Relaxed structures from a DFT study of Ge on In's site beside a vacancy of Se in free-standing monolayer InSe

They can include metastable forms and reference structures, such as a clean host or a free molecule. Learned potentials proposed many of the starting structures, and made any amorphous part.

A slab (GeIn71Se71, net moment 1 μB), relaxed in rev-vdW-DF2:
143
Lattice="24.2958 0 0 -12.1479 21.0408 0 0 0 21" pbc="T T F"
Se 0.001 2.211 7.74
Se 4.045 2.337 7.799
Se 20.251 2.337 7.798
Se -2.001 5.85 7.839
Se 2 5.851 7.839
Se 0 9.369 7.842
Se 10.115 12.827 7.84
Se 14.181 12.827 7.84
Se -8.076 16.331 7.797
Se 8.075 16.331 7.796
Se 12.148 16.313 7.752
Se -4.042 16.364 7.841
Se 4.042 16.364 7.842
Se -10.137 19.853 7.791
Se -6.061 19.862 7.796
Se 6.06 19.862 7.796
Se 10.136 19.853 7.789
Se 8.085 2.343 7.872
Se 12.148 2.344 7.885
Se 16.211 2.342 7.872
Se 6.064 5.84 7.856
Se 10.119 5.833 7.88
Se 14.178 5.833 7.88
Se 18.232 5.84 7.856
Se -4.038 9.343 7.861
Se 4.038 9.343 7.862
Se 8.09 9.333 7.865
Se 12.148 9.328 7.867
Se 16.206 9.333 7.865
Se -6.064 12.84 7.851
Se 6.064 12.84 7.851
Se -2.023 12.866 7.853
Se 2.022 12.866 7.853
Se 0 16.373 7.853
Se -2.024 19.881 7.858
Se 2.024 19.881 7.858
In -1.958 3.454 9.041
In 1.957 3.455 9.04
In 10.127 17.502 9.027
In 14.168 17.503 9.028
In 6.037 3.499 9.139
In 18.26 3.498 9.139
In -4.029 6.997 9.138
In -0.001 7.039 9.147
In 4.029 6.997 9.138
In -2.019 10.529 9.144
In 2.018 10.529 9.144
In 10.119 10.5 9.148
In 14.177 10.499 9.148
In -4.05 14.03 9.138
In 0 14.036 9.144
In 4.05 14.03 9.138
In 8.094 14.014 9.123
In 12.148 14.008 9.103
In 16.201 14.014 9.123
In -6.08 17.535 9.104
In -2.027 17.539 9.14
In 2.027 17.539 9.141
In 6.08 17.535 9.104
In -8.104 21.023 9.054
In -4.066 21.032 9.135
In 4.067 21.032 9.135
In 8.103 21.022 9.054
In 12.148 -0.001 9.158
In 10.112 3.498 9.172
In 14.185 3.497 9.172
In 8.085 6.999 9.158
In 12.149 6.997 9.166
In 16.212 6.998 9.159
In -6.064 10.508 9.15
In 6.065 10.508 9.15
In 12.147 20.954 9.207
In 10.174 17.525 11.826
In 14.12 17.527 11.827
In 3.983 0.042 11.851
In 8.047 0.004 11.943
In 16.249 0.003 11.943
In 20.312 0.042 11.85
Ge -0.004 0.312 11.949
In -1.619 3.464 11.881
In 1.621 3.468 11.881
In 5.938 3.503 11.947
In 18.361 3.502 11.947
In -4.01 6.987 11.945
In 4.012 6.988 11.945
In 8.109 14.041 11.932
In 12.148 14.012 11.912
In 16.186 14.042 11.932
In -4.062 14.051 11.944
In 4.061 14.051 11.944
In -6.11 17.562 11.911
In -2.037 17.553 11.947
In 2.037 17.553 11.947
In 6.109 17.562 11.912
In 12.148 0.004 11.964
In 10.086 3.495 11.98
In 14.211 3.494 11.98
In 8.076 6.994 11.966
In 12.149 6.994 11.974
In 16.221 6.994 11.966
In -0.001 7.072 11.955
In -6.066 10.516 11.957
In -2.025 10.546 11.951
In 2.024 10.546 11.951
In 6.066 10.516 11.957
In 10.118 10.504 11.954
In 14.178 10.503 11.954
In 0 14.05 11.951
Se -10.316 19.956 12.991
Se 10.313 19.952 12.992
Se 3.793 2.366 13.128
Se 20.506 2.365 13.129
Se 8.004 2.342 13.224
Se 16.294 2.342 13.224
Se -1.971 5.802 13.207
Se 1.972 5.804 13.207
Se 6.033 5.831 13.245
Se 18.264 5.83 13.246
Se -4.032 9.34 13.232
Se 4.032 9.34 13.232
Se 8.089 9.341 13.246
Se 12.148 9.343 13.247
Se 16.208 9.34 13.246
Se -6.085 12.872 13.228
Se -2.034 12.889 13.237
Se 2.034 12.888 13.237
Se 6.085 12.872 13.228
Se 10.127 12.858 13.219
Se 14.169 12.858 13.219
Se -8.151 16.41 13.185
Se -4.085 16.4 13.218
Se 0 16.393 13.234
Se 4.085 16.399 13.218
Se 8.15 16.409 13.185
Se 12.147 16.363 13.183
Se -6.173 19.903 13.199
Se -2.056 19.892 13.234
Se 2.055 19.892 13.234
Se 6.172 19.903 13.199
Se 12.148 2.341 13.251
Se 10.108 5.837 13.26
Se 14.189 5.837 13.26
Se 0 9.397 13.255

A slab (GeIn71Se71, charge -1), relaxed in rev-vdW-DF2:
143
Lattice="24.2958 0 0 -12.1479 21.0408 0 0 0 21" pbc="T T F"
Se 12.148 16.306 7.742
Se 4.004 2.349 7.814
Se 20.291 2.349 7.813
Se -1.988 5.833 7.835
Se 1.988 5.833 7.836
Se -4.034 9.343 7.848
Se 4.034 9.343 7.849
Se 0 9.369 7.843
Se -6.061 12.839 7.83
Se 6.061 12.839 7.83
Se 10.113 12.815 7.82
Se 14.183 12.815 7.82
Se -2.022 12.876 7.839
Se 2.022 12.876 7.84
Se -8.076 16.327 7.785
Se 8.077 16.327 7.785
Se -4.046 16.375 7.835
Se 0 16.387 7.846
Se 4.046 16.375 7.834
Se -10.149 19.849 7.774
Se 10.148 19.849 7.773
Se -6.079 19.874 7.813
Se 6.079 19.874 7.812
Se 0 2.198 7.864
Se 8.068 2.349 7.888
Se 12.148 2.347 7.893
Se 16.228 2.348 7.888
Se 6.049 5.827 7.865
Se 10.113 5.826 7.88
Se 14.183 5.826 7.88
Se 18.247 5.827 7.865
Se 8.085 9.32 7.852
Se 12.148 9.315 7.853
Se 16.211 9.32 7.852
Se -2.029 19.892 7.859
Se 2.029 19.891 7.858
In 10.131 17.517 9.015
In 14.165 17.517 9.015
In -3.995 6.986 9.128
In 0 7.02 9.148
In 3.995 6.986 9.128
In -6.059 10.504 9.13
In -2.018 10.533 9.13
In 2.018 10.533 9.13
In 6.059 10.504 9.131
In 10.115 10.489 9.129
In 14.181 10.489 9.128
In -4.053 14.037 9.122
In 0 14.045 9.13
In 4.053 14.037 9.122
In 8.095 14.01 9.102
In 12.148 14.003 9.081
In 16.201 14.01 9.102
In -6.093 17.541 9.1
In -2.031 17.548 9.134
In 2.031 17.548 9.134
In 6.093 17.541 9.099
In -8.149 21.038 9.058
In -4.08 21.036 9.141
In 4.08 21.036 9.14
In 8.149 21.038 9.057
In 12.148 0 9.159
In -1.953 3.471 9.192
In 1.953 3.471 9.193
In 5.99 3.481 9.154
In 10.101 3.492 9.178
In 14.195 3.492 9.177
In 18.305 3.481 9.153
In 8.069 6.986 9.154
In 12.148 6.986 9.159
In 16.227 6.986 9.154
In 12.147 20.916 9.307
In 10.164 17.5 11.814
In 14.132 17.499 11.814
In 3.937 0.042 11.863
In 8.034 0.008 11.947
In 16.263 0.008 11.947
In 20.359 0.042 11.862
In -3.994 7.007 11.934
In 3.995 7.007 11.935
In -6.064 10.521 11.935
In 6.064 10.521 11.936
In 10.114 10.488 11.934
In 14.182 10.488 11.934
In -2.028 10.565 11.936
In 2.029 10.565 11.936
In 8.105 14.027 11.909
In 12.148 13.993 11.888
In 16.191 14.027 11.909
In -4.065 14.06 11.928
In 0 14.064 11.937
In 4.066 14.06 11.928
In -6.121 17.565 11.907
In -2.04 17.563 11.94
In 2.041 17.563 11.94
In 6.121 17.565 11.907
In 12.148 0.006 11.965
In -1.493 3.517 12.02
In 1.492 3.517 12.021
In 5.869 3.487 11.965
In 10.07 3.489 11.985
In 14.226 3.488 11.985
In 18.428 3.487 11.965
In 8.059 6.98 11.96
In 12.148 6.981 11.966
In 16.237 6.979 11.96
In 0 7.095 11.965
Ge 0 0.253 12.082
Se -10.271 19.855 13.048
Se 10.271 19.855 13.048
Se 7.982 2.347 13.224
Se 12.148 2.344 13.249
Se 16.314 2.347 13.223
Se 3.742 2.355 13.17
Se 20.554 2.355 13.169
Se 6.015 5.835 13.239
Se 18.281 5.834 13.239
Se 8.083 9.336 13.228
Se 12.148 9.335 13.23
Se 16.213 9.336 13.227
Se -4.038 9.368 13.219
Se 0 9.441 13.243
Se 4.039 9.369 13.219
Se 10.124 12.84 13.195
Se 14.172 12.839 13.195
Se -6.081 12.87 13.212
Se -2.035 12.91 13.222
Se 2.036 12.91 13.222
Se 6.082 12.871 13.212
Se 12.148 16.328 13.16
Se -8.14 16.373 13.175
Se -4.086 16.405 13.207
Se 0 16.405 13.223
Se 4.087 16.405 13.207
Se 8.14 16.373 13.175
Se -6.182 19.905 13.192
Se -2.058 19.898 13.233
Se 2.059 19.898 13.232
Se 6.183 19.905 13.191
Se 10.103 5.836 13.256
Se 14.193 5.836 13.256
Se -1.989 5.901 13.258
Se 1.989 5.901 13.258
